Relaxed surfaces of Ca2PdZn2 (Immm)

Miller indices refer to the conventional cell with roughly a = 4.6 Å, b = 5.2 Å, c = 9.3 Å. A slab's termination, or an adsorbate's site, needn't be the most stable one. Unless it was free, the lattice is the bulk crystal's, which may come from another functional.

A (001) slab (4 Ca, 2 Pd and 4 Zn atoms), relaxed in RPBE:
10
Lattice="4.6603 0 0 0 5.2839 0 0 0 23.404" pbc="T T F"
Ca 0 0 7.688
Zn 2.33 1.342 9.261
Zn 2.33 3.941 9.261
Pd 0 2.642 9.547
Ca 0 0 11.217
Ca 2.33 2.642 12.187
Pd 2.33 0 13.857
Zn 0 1.3 14.143
Zn 0 3.984 14.143
Ca 2.33 2.642 15.716

A (001) slab with O added as an adsorbate (8 Ca, 1 O, 4 Pd and 8 Zn atoms), relaxed in RPBE with the first 12 atoms held:
21
Lattice="4.6603 5.2839 0 -4.6603 5.2839 0 0 0 23.404" pbc="T T F"
Ca 0 0 6.438
Ca 0 5.284 6.438
Zn -2.33 3.941 8.011
Zn 2.33 3.941 8.011
Zn -2.33 6.626 8.011
Zn 2.33 6.626 8.011
Pd 0 2.642 8.297
Pd 0 7.926 8.297
Ca 0 0 9.967
Ca 0 5.284 9.967
Ca -2.33 2.642 10.937
Ca 2.33 2.642 10.937
Pd -2.33 5.284 12.55
Pd 2.33 5.284 12.55
Zn 0 1.269 12.827
Zn 0 4.015 12.827
Zn 0 6.623 12.888
Zn 0 9.229 12.888
Ca -2.147 2.642 14.536
Ca 2.146 2.642 14.536
O -0.001 2.642 14.605
